Relaxed structures: Ca0.5Pb0.5HfO3/BaSnO3 on BaSnO3(001)

Each layer is strained to the substrate's lattice, and an alloy is one ordered cell. In a superlattice, the layers' middles were held while the interfaces relaxed.

Bulk Ca0.5Pb0.5HfO3, strained in its (001) plane, started from a⁻a⁻c⁺ tilts (Ca0.5Pb0.5HfO3), relaxed in r2SCAN:
{"group": "P2_1/m", "cell": {"a": 5.842, "b": 8.0, "c": 5.842, "beta": 90.0}, "sites": [["Ca", "2e", 0.4907, 0.25, 0.0379], ["Hf", "2a", 0, 0, 0], ["Hf", "2d", 0.5, 0, 0.5], ["O", "2e", 0.0981, 0.75, 0.001], ["O", "2e", 0.4234, 0.75, 0.5399], ["O", "4f", 0.2248, 0.0441, 0.2751], ["O", "4f", 0.2867, 0.0513, 0.7861], ["Pb", "2e", 0.0179, 0.25, 0.5174]]}

Bulk Ca0.5Pb0.5HfO3, strained in its (001) plane, started from a⁻a⁻c⁻ tilts (Ca0.5Pb0.5HfO3), relaxed in r2SCAN:
{"group": "Pmma", "cell": {"a": 8.001, "b": 5.842, "c": 5.842}, "sites": [["Ca", "2e", 0.25, 0, 0.516], ["Hf", "2a", 0, 0, 0], ["Hf", "2d", 0, 0.5, 0.5], ["O", "2e", 0.25, 0, 0.1031], ["O", "2f", 0.25, 0.5, 0.4187], ["O", "8l", 0.0523, 0.2435, 0.7439], ["Pb", "2f", 0.25, 0.5, 0.9746]]}

A superlattice of the two layers (11 Ba, 7 Ca, 13 Hf, 72 O, 6 Pb and 11 Sn atoms), relaxed in r2SCAN:
120
Lattice="5.842 0 0 0 5.842 0 0 0 48.7236" pbc="T T T"
O 4.429 4.348 0.13
O 4.332 1.414 0.243
Ba 2.927 0.001 2.094
O 2.774 2.945 2.081
Ba 5.835 2.908 2.099
O 0.158 5.81 2.067
O 4.39 1.465 4.067
Sn 2.908 2.921 4.137
O 4.376 4.385 4.082
Sn 0.011 5.836 4.133
O 1.465 1.45 4.188
O 1.45 4.371 4.22
O 5.799 0.006 6.2
O 2.962 2.912 6.2
Ba 5.838 2.918 6.203
Ba 2.923 5.841 6.203
Sn 0 0 8.263
O 1.46 1.461 8.263
O 4.381 1.46 8.263
Sn 2.921 2.921 8.263
O 1.461 4.382 8.263
O 4.382 4.381 8.263
O 0 0 10.328
Ba 2.921 0 10.328
Ba 0 2.921 10.328
O 2.921 2.921 10.328
Sn 0 0 12.394
O 1.46 1.461 12.394
O 4.381 1.46 12.394
Sn 2.921 2.921 12.394
O 1.461 4.382 12.394
O 4.382 4.381 12.394
O 0 0 14.46
Ba 2.921 0 14.46
Ba 0 2.921 14.46
O 2.921 2.921 14.46
O 1.437 1.482 16.509
Sn 2.912 2.922 16.526
O 1.479 4.4 16.482
Sn 0.005 5.84 16.528
O 4.364 1.445 16.561
O 4.399 4.361 16.551
Ba 2.921 0.002 18.604
O 2.825 2.938 18.595
Ba 5.841 2.931 18.562
O 0.081 5.802 18.597
O 4.488 1.558 20.481
Sn 5.831 0.002 20.669
Sn 2.933 2.914 20.659
O 4.239 4.506 20.659
O 1.603 1.298 20.811
O 1.378 4.292 20.771
Ca 3.035 0.155 22.613
Ba 0.01 2.949 22.643
O 5.486 0.068 22.69
O 3.131 2.677 22.676
O 1.785 4.68 24.302
O 1.271 1.687 24.601
Hf 0.083 0.005 24.731
Hf 2.919 2.921 24.719
O 4.62 4.184 24.939
O 4.173 1.232 25.011
Pb 5.8 2.886 26.701
O 2.521 3.227 26.709
Ca 2.975 5.65 26.665
O 0.551 5.736 26.729
O 4.154 1.244 28.291
O 4.526 4.24 28.4
Hf 5.827 0.013 28.729
Hf 2.938 2.933 28.723
O 1.314 1.607 29.035
O 1.653 4.576 29.156
Ca 2.862 0.221 30.715
O 3.359 2.682 30.718
Pb 0.123 3.042 30.708
O 5.266 5.839 30.724
O 1.675 4.592 32.313
O 1.313 1.607 32.37
Hf 0 0 32.723
Hf 2.921 2.921 32.723
O 4.167 1.25 33.133
O 4.529 4.235 33.076
O 0.573 0.006 34.723
Pb 5.737 2.819 34.723
O 2.473 3.154 34.723
Ca 2.975 5.62 34.723
O 4.167 1.25 36.313
O 4.529 4.235 36.37
Hf 0 0 36.723
Hf 2.921 2.921 36.723
O 1.313 1.607 37.076
O 1.675 4.592 37.133
Ca 2.867 0.222 38.723
O 3.369 2.688 38.723
Pb 0.105 3.023 38.723
O 5.269 5.836 38.723
O 1.669 4.593 40.301
O 1.317 1.61 40.372
Hf 2.924 2.93 40.72
Hf 0.001 5.832 40.714
O 4.176 1.263 41.142
O 4.52 4.251 41.073
O 0.579 0.032 42.718
Pb 5.735 2.749 42.735
O 2.484 3.184 42.72
Ca 2.99 5.63 42.738
O 4.171 1.256 44.323
O 4.569 4.222 44.432
Hf 2.91 2.928 44.708
Hf 0.053 5.8 44.709
O 1.271 1.673 44.999
O 1.757 4.673 45.12
O 5.366 0.179 46.711
O 3.28 2.663 46.715
Ca 2.935 0.204 46.758
Pb 0.009 2.782 46.774
O 1.407 1.505 48.521
O 1.561 4.507 48.488
Hf 2.954 2.952 48.716
Sn 5.822 5.838 48.708
